Relaxed crystal structures

NaBr (F-43m), relaxed in r2SCAN+rVV10:
{"group": "F-43m", "cell": {"a": 6.491}, "sites": [["Na", "4a", 0, 0, 0], ["Br", "4c", 0.25, 0.25, 0.25]]}
